Relaxed point defects in TbTaO4 (C2/c)

Each is one defect in a periodic cell, named by the atoms that it adds and removes. Nearby atoms may have rearranged, and its site needn't be the most stable one. Unless it was free, the lattice is the bulk crystal's, which may come from another functional.

O in place of one Tb atom (O41Ta10Tb9, charge -4, atomic moments summing to 0.9 μB), loosely relaxed in r2SCAN:
60
Lattice="7.2174 5.4971 3.8442 7.2174 -5.4971 3.8442 3.0912 5.4971 -7.6984" pbc="T T T"
O 4.076 5.127 -6.579
O 5.535 3.213 -5.29
O 6.019 5.902 -4.981
Tb 7.667 4.024 -4.868
Ta 4.173 4.393 -4.794
O 2.786 3.165 -4.491
O 7.403 2.055 -3.94
O 10.89 7.795 -3.256
O 11.344 5.166 -3.135
O 4.653 5.002 -3.044
Ta 6.134 1.113 -2.851
Ta 9.539 6.573 -2.868
O 7.812 4.999 -2.675
O 4.644 2.253 -2.55
O 11.623 2.422 -2.586
O 8.137 7.723 -2.449
O 7.304 2.42 -1.912
O 9.824 5.802 -1.128
Tb 7.895 -1.392 -0.96
O 6.094 0.3 -1.022
Tb 11.42 4.028 -1.002
Tb 4.321 4.058 -0.997
Ta 14.823 4.47 -0.987
O 2.464 0.372 -0.88
Ta 7.824 4.142 -0.916
O 12.978 5.832 -0.869
O 6.023 5.853 -0.852
O 9.658 0.256 -0.631
O 9.381 3.153 -0.634
O 13.492 3.18 -0.639
O 6.266 3.41 -0.117
O 3.999 2.248 0.529
O 11.286 2.279 0.696
O 4.467 -0.402 0.803
O 8.055 5.174 0.778
Ta 2.537 1.122 0.94
Ta 9.659 1.383 0.876
Tb 13.29 1.396 0.943
O 14.849 5.053 0.851
Tb 9.76 6.893 0.915
Tb 6.064 1.446 1.011
O 7.754 -0.298 1.065
O 11.446 5.135 1.103
O 8.132 2.308 1.466
O 9.467 -2.26 2.406
O 13.02 3.189 2.53
O 9.931 0.427 2.551
O 5.844 3.172 2.662
Ta 8.045 -1.106 2.78
O 6.667 -2.258 2.948
Tb 7.966 4.131 2.895
Ta 11.606 4.358 2.859
O 6.162 0.367 3.053
O 10.13 3.213 3.124
O 14.874 2.285 4.393
Ta 13.456 1.111 4.748
Tb 9.926 1.456 4.753
O 11.459 -0.343 4.883
O 12.032 2.313 4.96
O 13.489 0.238 6.447

O in place of one Ta atom (O41Ta9Tb10, charge +1, atomic moments summing to 1.7 μB), loosely relaxed in r2SCAN:
60
Lattice="7.2174 5.4971 3.8442 7.2174 -5.4971 3.8442 3.0912 5.4971 -7.6984" pbc="T T T"
O 3.923 5.107 -6.604
O 5.496 3.148 -5.172
O 5.938 5.798 -5.014
Tb 7.645 4.035 -4.926
Ta 4.134 4.383 -4.808
O 2.739 3.205 -4.409
O 7.393 2.391 -3.085
O 10.614 7.885 -3.104
Ta 6 1.14 -2.859
Tb 9.533 1.4 -2.932
O 7.511 5.092 -2.946
O 11.405 5.086 -2.916
O 9.493 7.136 -2.862
Tb 2.514 1.582 -2.76
O 8.38 7.886 -2.662
O 4.608 2.334 -2.52
O 11.615 2.268 -2.523
O 9.311 3.128 -1.422
Ta 7.792 4.187 -1.337
O 6.216 0.32 -1.135
Ta 14.853 4.372 -0.992
Tb 7.876 -1.399 -0.907
Tb 11.369 3.997 -0.919
Tb 4.301 4.1 -0.943
O 6.038 5.819 -0.862
O 2.419 0.328 -0.847
O 9.518 0.344 -0.79
O 13.044 5.842 -0.769
O 6.382 3.188 -0.616
O 13.49 3.168 -0.573
O 9.101 5.615 -0.607
O 8.237 5.095 0.525
O 4.056 2.312 0.611
O 4.476 -0.349 0.713
O 11.103 2.318 0.669
O 11.522 -0.319 0.808
O 15.108 5.174 0.752
Ta 2.679 1.087 0.92
Tb 13.228 1.369 0.905
Tb 6.165 1.5 0.885
Ta 9.688 1.127 0.992
O 11.381 5.167 1.133
O 7.867 -0.346 1.16
O 8.292 2.332 1.273
O 5.946 3.205 2.48
O 13.014 3.152 2.509
O 9.431 -2.265 2.569
O 6.389 0.177 2.741
O 9.85 0.373 2.766
Tb 8.037 4.047 2.837
Ta 11.547 4.281 2.841
Ta 8 -1.103 3.044
O 10.092 3.162 3.244
O 6.644 -2.368 3.266
O 14.814 2.301 4.43
Ta 13.367 1.172 4.703
Tb 9.828 1.376 4.85
O 11.548 -0.31 4.956
O 11.959 2.319 5.082
O 13.71 0.313 6.396

O in place of one Ta atom (O41Ta9Tb10, charge +3), loosely relaxed in r2SCAN:
60
Lattice="7.2174 5.4971 3.8442 7.2174 -5.4971 3.8442 3.0912 5.4971 -7.6984" pbc="T T T"
O 3.869 5.164 -6.589
O 5.479 3.177 -5.223
O 5.863 5.866 -5.052
Tb 7.61 4.033 -4.96
Ta 4.127 4.407 -4.821
O 2.718 3.188 -4.521
O 10.561 7.836 -3.087
O 7.375 2.442 -2.989
O 7.563 5.113 -2.99
Tb 9.486 1.383 -2.893
O 9.492 7.11 -2.907
Ta 5.999 1.141 -2.823
O 11.597 2.442 -2.808
O 11.414 5.117 -2.817
O 8.427 7.835 -2.737
O 4.618 2.358 -2.559
O 9.353 3.089 -1.382
Ta 7.817 4.141 -1.391
O 6.221 0.331 -1.09
Tb 4.33 4.115 -0.978
Ta 14.852 4.416 -0.981
Tb 7.829 -1.393 -0.877
O 2.431 0.33 -0.86
Tb 11.372 4.035 -0.851
O 6.05 5.823 -0.886
O 13.117 5.869 -0.754
O 9.397 0.315 -0.635
O 6.389 3.215 -0.585
O 13.499 3.181 -0.586
O 9.14 5.572 -0.646
O 8.286 5.059 0.477
O 4.042 2.352 0.6
O 4.456 -0.312 0.735
O 11.135 2.348 0.704
O 11.534 -0.299 0.789
O 15.1 5.165 0.795
Ta 2.663 1.137 0.873
Tb 13.226 1.361 0.896
Tb 6.123 1.558 0.871
Tb 9.755 7.058 1.026
Ta 9.728 1.182 1.055
O 11.417 5.19 1.153
O 8.256 2.283 1.338
O 7.557 -0.451 1.437
O 9.487 -2.278 2.479
O 13.017 3.166 2.509
O 6.703 0.066 2.558
O 5.942 3.183 2.572
O 9.832 0.328 2.773
Tb 8.049 4.102 2.777
Ta 11.552 4.293 2.865
O 10.086 3.162 3.217
O 6.528 -2.418 3.287
Ta 8.058 -1.359 3.288
O 14.836 2.285 4.406
Ta 13.375 1.169 4.685
Tb 9.878 1.361 4.836
O 11.568 -0.304 4.944
O 11.972 2.34 5.033
O 13.685 0.307 6.386

O in place of one Ta atom (O41Ta9Tb10, charge -1, atomic moments summing to 1.7 μB), loosely relaxed in r2SCAN:
60
Lattice="7.2174 5.4971 3.8442 7.2174 -5.4971 3.8442 3.0912 5.4971 -7.6984" pbc="T T T"
O 3.967 5.114 -6.639
O 5.491 3.166 -5.2
O 5.939 5.811 -4.99
Tb 7.688 4.054 -4.826
Ta 4.137 4.403 -4.826
O 2.752 3.214 -4.434
O 7.378 2.269 -3.257
O 10.612 7.893 -3.144
O 11.454 5.084 -2.976
Ta 5.985 1.103 -2.855
Tb 9.506 1.415 -2.914
O 9.497 7.144 -2.893
O 7.431 5.048 -2.788
O 8.375 7.89 -2.679
O 4.6 2.308 -2.518
O 11.608 2.262 -2.493
O 9.218 3.138 -1.391
O 6.222 0.336 -1.093
Ta 7.838 4.362 -1.084
Ta 14.857 4.369 -0.97
Tb 7.904 -1.381 -0.914
O 2.451 0.354 -0.852
O 9.617 0.357 -0.862
Tb 11.32 4.028 -0.946
Tb 4.284 4.061 -0.945
O 9.489 5.682 -0.832
O 13.018 5.811 -0.779
O 6.423 3.217 -0.601
O 13.488 3.162 -0.579
O 4.075 2.288 0.618
O 11.11 2.308 0.637
O 4.459 -0.366 0.747
O 11.525 -0.335 0.812
O 15.054 5.133 0.806
O 7.992 5.182 0.759
Ta 2.679 1.092 0.928
Tb 13.215 1.379 0.921
O 8.076 -0.31 1.045
Ta 9.689 1.092 0.975
Tb 6.204 1.421 0.965
Tb 9.686 7.053 1.03
O 11.406 5.142 1.158
O 8.316 2.331 1.293
O 9.404 -2.236 2.524
O 5.945 3.203 2.474
O 13.024 3.175 2.499
O 6.299 0.094 2.759
O 9.913 0.419 2.769
Tb 8.027 4.096 2.787
Ta 11.556 4.285 2.87
Ta 7.922 -1.019 2.971
O 13.169 0.383 3.024
O 10.09 3.181 3.248
O 6.681 -2.4 3.256
O 14.786 2.345 4.426
Ta 13.401 1.147 4.766
Tb 9.856 1.387 4.857
O 11.543 -0.334 4.97
O 11.985 2.313 5.108
O 13.572 0.326 6.533

O in place of one Ta atom (O41Ta9Tb10, charge -3), loosely relaxed in r2SCAN:
60
Lattice="7.2174 5.4971 3.8442 7.2174 -5.4971 3.8442 3.0912 5.4971 -7.6984" pbc="T T T"
O 3.999 5.17 -6.635
O 5.535 3.196 -5.17
O 5.967 5.851 -4.997
Ta 4.114 4.356 -4.853
Tb 7.708 4.066 -4.81
O 2.739 3.192 -4.389
O 7.368 2.282 -3.267
O 10.708 8.049 -3.108
O 11.523 5.063 -3.037
Ta 5.993 1.1 -2.86
Tb 9.486 1.415 -2.896
O 9.482 7.251 -2.914
O 7.449 5.071 -2.756
O 8.283 8.082 -2.717
O 4.578 2.274 -2.518
O 11.605 2.279 -2.524
O 9.195 3.089 -1.378
O 6.19 0.336 -1.067
Tb 4.334 4.043 -0.965
Tb 11.265 4.067 -0.981
Ta 7.937 4.446 -1.035
Tb 7.892 -1.431 -0.937
O 2.466 0.343 -0.869
O 9.617 0.327 -0.88
Ta 14.872 4.343 -0.932
O 9.57 5.55 -0.801
O 12.991 5.855 -0.791
O 6.473 3.243 -0.599
O 13.439 3.195 -0.622
O 4.087 2.273 0.585
O 11.132 2.285 0.601
O 4.438 -0.372 0.761
O 11.547 -0.368 0.767
O 14.969 5.177 0.845
Ta 2.672 1.099 0.921
Tb 13.284 1.422 0.906
O 7.759 5.164 0.869
Tb 9.659 6.934 0.942
O 8.13 -0.333 1.036
Ta 9.724 1.072 0.962
Tb 6.228 1.437 0.961
O 11.434 5.125 1.149
O 8.351 2.308 1.307
O 5.937 3.188 2.44
O 9.413 -2.253 2.502
O 13.003 3.181 2.507
O 6.313 0.045 2.699
O 9.994 0.425 2.747
Tb 8 4.064 2.841
Ta 7.947 -1.056 2.939
Ta 11.555 4.307 2.875
O 13.106 0.425 3.011
O 10.106 3.182 3.24
O 6.689 -2.414 3.28
O 14.751 2.308 4.44
Ta 13.379 1.072 4.795
Tb 9.808 1.421 4.847
O 11.554 -0.375 4.996
O 11.969 2.282 5.153
O 13.489 0.322 6.634

O in place of one Ta atom (O41Ta9Tb10, charge -5), loosely relaxed in r2SCAN:
60
Lattice="7.2174 5.4971 3.8442 7.2174 -5.4971 3.8442 3.0912 5.4971 -7.6984" pbc="T T T"
O 4.08 5.412 -6.595
O 5.511 3.237 -5.234
Ta 4.024 4.311 -4.954
O 6.013 5.923 -4.978
Tb 7.681 4.087 -4.796
O 2.67 3.153 -4.287
O 7.325 2.307 -3.293
O 10.893 7.547 -3.317
O 11.569 5.015 -3.074
O 7.803 8.234 -2.951
Ta 5.958 1.112 -2.886
Tb 9.466 1.424 -2.895
O 10.408 8.845 -2.857
O 7.381 5.08 -2.767
O 11.555 2.384 -2.579
O 4.554 2.269 -2.472
O 9.159 3.141 -1.418
O 6.112 0.296 -1.079
Tb 7.836 -1.557 -1.008
Tb 11.216 4.126 -1.019
Ta 7.886 4.483 -1.038
O 9.528 0.263 -0.924
O 13.31 3.239 -0.868
Tb 4.34 4.018 -0.915
O 9.489 5.637 -0.877
O 2.553 0.346 -0.809
O 12.798 5.957 -0.776
O 6.495 3.196 -0.606
Ta 14.987 4.027 -0.648
O 11.092 2.236 0.506
O 4.141 2.251 0.548
O 11.472 -0.434 0.717
O 4.494 -0.383 0.83
Ta 9.749 0.972 0.924
Tb 13.231 1.466 0.909
O 7.793 5.093 0.912
O 14.915 5.266 0.882
O 8.09 -0.393 1.032
Ta 2.645 1.197 0.985
Tb 6.263 1.369 0.958
Tb 9.615 6.913 0.97
O 11.353 5.101 1.13
O 8.406 2.233 1.278
O 6.044 3.049 2.412
O 9.397 -2.294 2.52
O 12.905 3.159 2.555
O 10.043 0.389 2.732
O 6.314 0.045 2.769
Ta 7.926 -1.095 2.936
Tb 8.091 3.942 2.897
Ta 11.545 4.39 2.91
O 13.126 0.354 3.039
O 6.651 -2.439 3.259
O 10.189 3.164 3.277
O 14.686 2.198 4.448
Tb 9.903 1.355 4.848
Ta 13.327 0.905 4.904
O 11.659 -0.462 5.098
O 12.007 2.211 5.255
O 13.538 0.179 6.732

O in place of one Ta atom (O41Ta9Tb10, charge +2, atomic moments summing to 0.9 μB), loosely relaxed in r2SCAN:
60
Lattice="7.2174 5.4971 3.8442 7.2174 -5.4971 3.8442 3.0912 5.4971 -7.6984" pbc="T T T"
O 3.877 5.177 -6.566
O 5.504 3.188 -5.196
O 5.899 5.88 -5.052
Tb 7.616 4.036 -4.959
Ta 4.13 4.393 -4.8
O 2.74 3.199 -4.436
O 10.602 7.892 -3.12
O 7.385 2.438 -2.997
O 7.569 5.113 -2.993
Tb 9.485 1.38 -2.898
O 9.491 7.139 -2.895
Ta 6.011 1.14 -2.827
O 11.587 2.436 -2.802
O 11.403 5.115 -2.813
O 8.379 7.892 -2.686
O 4.62 2.34 -2.534
O 9.351 3.092 -1.393
Ta 7.816 4.148 -1.392
O 6.232 0.311 -1.1
Tb 4.332 4.122 -0.976
Ta 14.847 4.397 -1.004
Tb 7.861 -1.446 -0.93
O 2.422 0.312 -0.85
O 6.054 5.827 -0.884
Tb 11.363 4.036 -0.849
O 13.076 5.882 -0.753
O 9.398 0.309 -0.645
O 6.393 3.212 -0.603
O 13.473 3.19 -0.61
O 9.126 5.574 -0.639
O 8.271 5.041 0.487
O 4.041 2.336 0.579
O 4.466 -0.316 0.732
O 11.143 2.342 0.691
O 11.55 -0.296 0.793
O 15.092 5.178 0.767
Ta 2.651 1.137 0.878
Tb 13.273 1.381 0.892
Tb 6.129 1.556 0.856
Ta 9.741 1.173 1.048
Tb 9.75 7.054 1.041
O 11.41 5.185 1.158
O 8.27 2.28 1.315
O 7.583 -0.465 1.419
O 9.484 -2.282 2.496
O 6.728 0.071 2.543
O 5.923 3.197 2.485
O 13.013 3.158 2.509
O 9.825 0.33 2.773
Tb 8.019 4.05 2.825
Ta 11.55 4.285 2.866
O 10.088 3.155 3.221
O 6.531 -2.413 3.29
Ta 8.06 -1.349 3.286
O 14.825 2.28 4.426
Ta 13.361 1.164 4.689
Tb 9.829 1.381 4.843
O 11.548 -0.299 4.942
O 11.961 2.337 5.046
O 13.69 0.304 6.392

O in place of one Ta atom (O41Ta9Tb10, charge -2, atomic moments summing to 0.9 μB), loosely relaxed in r2SCAN:
60
Lattice="7.2174 5.4971 3.8442 7.2174 -5.4971 3.8442 3.0912 5.4971 -7.6984" pbc="T T T"
O 3.964 5.12 -6.639
O 5.49 3.174 -5.216
O 5.946 5.824 -5.004
Tb 7.702 4.062 -4.815
Ta 4.132 4.396 -4.831
O 2.75 3.202 -4.439
O 7.369 2.261 -3.279
O 10.604 7.884 -3.13
O 11.523 5.067 -3.022
Tb 9.487 1.421 -2.896
O 9.488 7.121 -2.897
Ta 5.992 1.097 -2.848
O 7.451 5.066 -2.772
O 8.37 7.882 -2.661
O 4.588 2.286 -2.537
O 11.604 2.261 -2.513
O 9.197 3.098 -1.364
O 6.218 0.35 -1.068
Tb 4.333 4.046 -0.97
Tb 11.273 4.062 -0.979
Ta 14.843 4.395 -0.963
Ta 7.933 4.455 -1.046
Tb 7.898 -1.389 -0.899
O 9.627 0.344 -0.861
O 2.448 0.351 -0.871
O 9.567 5.581 -0.832
O 13.029 5.824 -0.789
O 13.485 3.172 -0.579
O 6.471 3.263 -0.588
O 4.077 2.286 0.6
O 11.114 2.314 0.626
O 4.446 -0.36 0.746
O 11.548 -0.342 0.791
O 15.01 5.119 0.846
Ta 2.673 1.097 0.909
Tb 13.221 1.39 0.911
O 7.785 5.197 0.866
Tb 9.668 6.95 0.942
O 8.1 -0.3 1.04
Ta 9.7 1.106 0.972
Tb 6.215 1.453 0.964
O 11.437 5.136 1.158
O 8.325 2.335 1.324
O 9.413 -2.233 2.493
O 5.918 3.202 2.5
O 13.024 3.188 2.499
O 6.315 0.082 2.736
O 9.971 0.434 2.743
Tb 7.988 4.108 2.804
Ta 11.552 4.286 2.874
Ta 7.95 -1.043 2.951
O 13.133 0.434 3.007
O 10.08 3.189 3.249
O 6.687 -2.4 3.27
O 14.775 2.337 4.428
Ta 13.402 1.105 4.779
Tb 9.881 1.39 4.839
O 11.554 -0.342 4.958
O 11.986 2.312 5.125
O 13.475 0.343 6.611

O in place of one Ta atom (O41Ta9Tb10, charge -4, atomic moments summing to 0.9 μB), loosely relaxed in r2SCAN:
60
Lattice="7.2174 5.4971 3.8442 7.2174 -5.4971 3.8442 3.0912 5.4971 -7.6984" pbc="T T T"
O 4.064 5.225 -6.604
O 5.473 3.171 -5.211
O 5.96 5.862 -4.966
Tb 7.679 4.082 -4.795
Ta 4.063 4.327 -4.845
O 2.661 3.185 -4.308
O 10.959 7.546 -3.439
O 7.328 2.317 -3.281
O 11.567 5.004 -3.044
Ta 5.964 1.127 -2.869
Tb 9.465 1.421 -2.901
O 7.851 8.267 -2.927
O 10.36 8.632 -2.905
O 7.397 5.098 -2.783
O 11.556 2.282 -2.558
O 4.546 2.278 -2.486
O 9.169 3.135 -1.413
O 6.109 0.3 -1.078
Ta 7.897 4.482 -1.069
Tb 7.812 -1.507 -0.984
Tb 11.218 4.097 -1.01
O 9.588 0.287 -0.902
Tb 4.332 4.016 -0.897
O 9.495 5.644 -0.905
O 2.494 0.337 -0.839
O 13.313 3.207 -0.828
Ta 14.951 4.064 -0.662
O 12.846 5.904 -0.75
O 6.481 3.219 -0.611
O 11.102 2.254 0.549
O 4.103 2.235 0.571
O 4.442 -0.381 0.817
O 11.5 -0.414 0.771
Ta 9.738 1.011 0.949
Tb 13.258 1.48 0.912
O 7.81 5.13 0.871
O 14.937 5.284 0.881
O 8.088 -0.351 1.035
Ta 2.646 1.117 0.962
Tb 6.253 1.389 0.955
Tb 9.623 6.931 0.954
O 11.333 5.103 1.134
O 8.391 2.278 1.258
O 6.024 3.087 2.403
O 9.393 -2.274 2.512
O 12.908 3.165 2.563
O 6.312 0.065 2.769
O 10.015 0.4 2.751
Tb 8.07 4.022 2.791
Ta 7.935 -1.075 2.944
Ta 11.521 4.361 2.897
O 13.117 0.377 3.043
O 6.659 -2.416 3.273
O 10.143 3.165 3.274
O 14.7 2.236 4.448
Ta 13.356 0.947 4.882
Tb 9.992 1.3 4.89
O 11.645 -0.437 5.113
O 12.02 2.238 5.243
O 13.578 0.212 6.709

O in place of one Ta atom (O41Ta9Tb10, charge -6, atomic moments summing to 0.9 μB), loosely relaxed in r2SCAN:
60
Lattice="7.2174 5.4971 3.8442 7.2174 -5.4971 3.8442 3.0912 5.4971 -7.6984" pbc="T T T"
O 4.311 5.333 -6.579
Ta 3.886 4.046 -5.162
O 5.617 3.335 -5.026
O 6.346 6.107 -4.979
Tb 7.709 4.115 -4.78
O 2.549 2.999 -4.327
O 7.38 2.274 -3.279
O 4.205 5.005 -3.28
O 11.578 5.071 -3.085
Ta 5.931 1.153 -2.936
Tb 9.499 1.367 -2.892
O 7.717 8.009 -2.926
O 9.546 9.552 -2.876
O 11.14 8.134 -2.836
O 7.39 5.015 -2.744
O 11.592 2.334 -2.551
O 4.504 2.261 -2.453
O 9.192 3.095 -1.409
O 6.07 0.299 -1.123
O 9.497 0.213 -0.969
Tb 4.347 3.997 -0.956
Tb 11.244 4.128 -1.038
Ta 7.913 4.429 -1.029
O 9.492 5.605 -0.897
O 2.619 0.348 -0.818
O 13.336 3.334 -0.845
O 5.906 5.798 -0.825
O 12.641 6.086 -0.814
O 6.513 3.149 -0.625
Ta 15.078 3.851 -0.484
O 11.073 2.202 0.467
O 4.196 2.278 0.507
O 4.549 -0.41 0.807
O 14.737 5.259 0.811
Ta 9.76 0.904 0.867
Tb 13.123 1.331 0.928
Tb 6.299 1.352 0.914
O 7.811 5.054 0.913
O 8.083 -0.446 0.994
Ta 2.742 1.2 1.011
Tb 9.571 6.85 0.98
O 11.336 5.068 1.094
O 8.435 2.174 1.308
O 6.136 3.008 2.393
O 9.392 -2.31 2.518
O 12.876 3.128 2.52
O 10.073 0.357 2.701
O 6.382 0.1 2.785
Tb 15.024 3.899 2.792
Ta 7.95 -1.083 2.929
Ta 11.542 4.387 2.88
Tb 8.07 4.006 3.001
O 6.677 -2.404 3.309
O 10.18 3.157 3.253
O 14.649 2.164 4.436
Tb 9.943 1.383 4.848
Ta 13.296 0.864 4.903
O 11.687 -0.432 5.099
O 12.015 2.217 5.256
O 13.636 0.245 6.723

Tb in place of one O atom (O39Ta10Tb11, charge +1), loosely relaxed in r2SCAN:
60
Lattice="7.2174 5.4971 3.8442 7.2174 -5.4971 3.8442 3.0912 5.4971 -7.6984" pbc="T T T"
O 3.975 5.124 -6.616
O 5.506 3.234 -5.165
O 5.926 5.804 -4.917
Tb 7.602 4.049 -4.776
Ta 4.079 4.414 -4.804
O 2.714 3.19 -4.493
O 7.332 2.296 -3.266
O 10.892 7.736 -3.263
Ta 5.976 1.055 -2.995
Tb 9.455 1.444 -2.867
Ta 9.483 6.573 -2.933
O 7.676 5.17 -2.779
O 4.611 2.315 -2.643
O 8.091 7.821 -2.601
O 11.62 2.24 -2.511
O 9.14 3.157 -1.311
Tb 4.503 4.036 -1.186
O 6.078 0.372 -1.138
O 9.665 5.827 -1.131
Tb 7.841 -1.437 -0.994
Ta 7.821 4.446 -0.978
Ta 14.938 4.38 -0.957
O 12.992 5.821 -0.979
O 2.502 0.325 -0.851
O 6.111 5.887 -0.863
O 9.603 0.342 -0.828
O 6.471 3.203 -0.598
O 13.343 3.278 -0.633
Tb 11.081 3.975 -0.648
O 3.983 2.291 0.621
O 11.03 2.27 0.745
O 4.473 -0.321 0.836
O 11.487 -0.301 0.813
O 8.026 5.193 0.811
O 14.946 5.199 0.83
Tb 6.193 1.467 0.916
Tb 13.196 1.51 0.922
O 7.907 -0.249 0.987
Ta 2.668 0.955 0.964
Tb 9.681 7.022 0.984
Ta 9.627 1.027 1.05
O 11.368 5.225 1.123
O 8.308 2.313 1.341
O 5.951 3.131 2.521
O 12.954 3.219 2.53
O 9.476 -2.216 2.558
Ta 7.841 -1.128 2.782
Tb 8.046 4.05 2.84
O 9.802 0.32 2.878
Ta 11.592 4.434 2.882
O 6.243 0.308 2.96
O 10.165 3.261 3.225
O 6.576 -2.376 3.284
O 14.799 2.362 4.498
Tb 9.794 -1.409 4.807
Ta 13.427 1.113 4.81
Tb 9.954 1.697 4.788
O 11.778 -0.322 4.881
O 12.058 2.348 5.142
O 13.59 0.324 6.603

Tb in place of one O atom (O39Ta10Tb11, charge +3), loosely relaxed in r2SCAN:
60
Lattice="7.2174 5.4971 3.8442 7.2174 -5.4971 3.8442 3.0912 5.4971 -7.6984" pbc="T T T"
O 3.999 5.147 -6.624
O 5.483 3.223 -5.163
O 5.939 5.815 -4.911
Ta 4.063 4.411 -4.813
Tb 7.529 4.041 -4.739
O 2.687 3.189 -4.503
O 10.916 7.701 -3.259
O 7.301 2.278 -3.249
Ta 5.922 1.071 -3.009
Ta 9.454 6.616 -2.952
Tb 9.446 1.442 -2.843
O 7.641 5.201 -2.752
O 8.078 7.862 -2.658
O 4.582 2.333 -2.634
O 11.629 2.258 -2.473
O 9.176 3.182 -1.296
O 6.075 0.383 -1.172
Tb 4.542 4.062 -1.218
O 9.707 5.828 -1.205
Tb 7.845 -1.403 -1.023
Ta 7.85 4.452 -0.971
O 12.831 5.811 -0.969
Ta 15.013 4.325 -0.907
O 2.506 0.333 -0.844
O 9.633 0.35 -0.818
O 6.065 5.91 -0.794
O 13.421 3.295 -0.734
O 6.482 3.234 -0.591
Tb 11.127 3.968 -0.611
O 3.956 2.33 0.572
O 11.063 2.294 0.745
O 7.582 -3.029 0.841
O 11.529 -0.305 0.795
O 8.066 5.246 0.791
O 14.982 5.19 0.81
O 4.481 -0.282 0.853
O 7.892 -0.203 0.914
Tb 6.213 1.482 0.889
Ta 2.681 0.937 0.971
Tb 13.192 1.495 0.951
Tb 9.691 7.02 0.976
Ta 9.659 1.042 1.064
O 11.327 5.206 1.144
O 8.335 2.322 1.339
Ta 7.687 -1.287 2.543
O 12.981 3.226 2.545
O 9.441 -2.191 2.583
O 6.003 3.072 2.587
Tb 8.105 4.051 2.833
O 9.938 0.343 2.855
Ta 11.606 4.434 2.904
O 6.334 0.214 2.988
O 10.189 3.264 3.248
O 6.46 -2.441 3.278
Tb 9.703 -1.471 4.701
Ta 13.441 1.143 4.847
Tb 9.973 1.677 4.795
O 11.665 -0.404 4.995
O 12.049 2.335 5.147
O 13.575 0.273 6.593

Tb in place of one O atom (O39Ta10Tb11, charge +5), relaxed in r2SCAN:
60
Lattice="7.2174 5.4971 3.8442 7.2174 -5.4971 3.8442 3.0912 5.4971 -7.6984" pbc="T T T"
O 4 5.154 -6.584
O 5.509 3.243 -5.122
O 5.902 5.802 -4.862
Ta 4.07 4.406 -4.77
Tb 7.599 4.086 -4.704
O 2.662 3.203 -4.506
O 7.353 2.305 -3.269
O 10.941 7.75 -3.254
Ta 5.96 1.095 -3.031
Ta 9.432 6.711 -3.023
Tb 9.475 1.461 -2.848
O 4.605 2.348 -2.668
O 7.616 5.241 -2.741
O 8.028 7.917 -2.707
O 11.637 2.272 -2.441
O 9.832 5.781 -1.391
O 9.219 3.18 -1.292
O 6.06 0.394 -1.202
Tb 4.598 3.982 -1.191
Tb 7.82 -1.383 -1.147
Ta 7.89 4.44 -1.009
O 12.823 5.815 -0.964
Ta 15.012 4.31 -0.914
O 2.516 0.319 -0.815
O 9.602 0.392 -0.8
O 13.411 3.307 -0.757
O 6.003 5.9 -0.778
O 6.529 3.222 -0.602
Tb 11.149 3.919 -0.523
O 3.927 2.373 0.612
O 8.103 5.319 0.712
O 7.771 -0.228 0.793
O 11.031 2.249 0.842
O 14.996 5.232 0.763
O 7.563 -2.93 0.895
O 4.476 -0.254 0.884
O 11.411 -0.314 0.885
Tb 6.186 1.487 0.898
Tb 9.749 6.981 0.923
Ta 2.666 0.913 1.007
Ta 9.614 1.019 1.046
Tb 13.166 1.473 0.993
O 11.312 5.219 1.16
O 8.32 2.311 1.31
Ta 7.845 -1.427 2.257
O 9.486 -2.334 2.567
O 6.017 3.062 2.603
O 12.968 3.23 2.565
Tb 8.131 4.044 2.836
O 9.399 0.108 2.923
Ta 11.604 4.459 2.924
O 6.439 0.209 3.009
O 10.215 3.234 3.256
O 6.689 -2.267 3.43
Tb 9.681 -1.494 4.703
Ta 13.426 1.121 4.84
Tb 9.977 1.728 4.863
O 11.623 -0.404 4.984
O 12.098 2.346 5.234
O 13.603 0.267 6.557

Tb in place of one O atom (O39Ta10Tb11, charge -1), loosely relaxed in r2SCAN:
60
Lattice="7.2174 5.4971 3.8442 7.2174 -5.4971 3.8442 3.0912 5.4971 -7.6984" pbc="T T T"
O 3.9 5.13 -6.627
O 5.507 3.24 -5.2
O 5.917 5.84 -4.933
Tb 7.589 4.085 -4.805
Ta 4.091 4.427 -4.841
O 2.729 3.194 -4.501
O 7.293 2.279 -3.318
O 10.932 7.721 -3.262
Ta 5.961 1.017 -3.008
Tb 9.428 1.449 -2.857
Ta 9.515 6.571 -2.94
O 7.684 5.194 -2.797
O 4.614 2.3 -2.645
O 8.105 7.816 -2.582
O 11.463 2.239 -2.4
O 9.083 3.158 -1.348
Tb 4.523 3.998 -1.158
O 6.102 0.376 -1.146
O 9.657 5.824 -1.129
Tb 7.837 -1.443 -0.989
Ta 14.948 4.378 -0.991
Ta 7.82 4.494 -0.975
O 12.95 5.767 -0.975
O 6.089 5.882 -0.866
O 9.567 0.336 -0.822
O 2.507 0.351 -0.839
Tb 11.06 3.939 -0.719
O 13.392 3.209 -0.635
O 6.509 3.222 -0.545
O 4.134 2.314 0.535
O 11.027 2.251 0.733
O 4.53 -0.302 0.834
O 11.491 -0.322 0.799
O 8.02 5.227 0.845
O 14.912 5.177 0.817
Tb 6.212 1.472 0.908
Tb 13.202 1.509 0.909
O 7.929 -0.28 1.02
Ta 2.66 1.091 0.962
Tb 9.675 7.028 1.003
Ta 9.639 0.987 1.056
O 11.353 5.205 1.12
O 8.346 2.295 1.376
O 5.993 3.151 2.513
O 12.937 3.238 2.514
O 9.437 -2.297 2.568
Ta 7.842 -1.098 2.867
O 6.225 0.341 2.949
O 9.824 0.26 2.878
Tb 8.077 4.063 2.864
Ta 11.578 4.458 2.906
O 10.177 3.254 3.245
O 6.556 -2.345 3.309
O 14.792 2.358 4.437
Tb 9.803 -1.494 4.821
Ta 13.421 1.11 4.816
Tb 10.009 1.623 4.792
O 11.733 -0.207 4.89
O 12.086 2.402 5.157
O 13.575 0.336 6.614
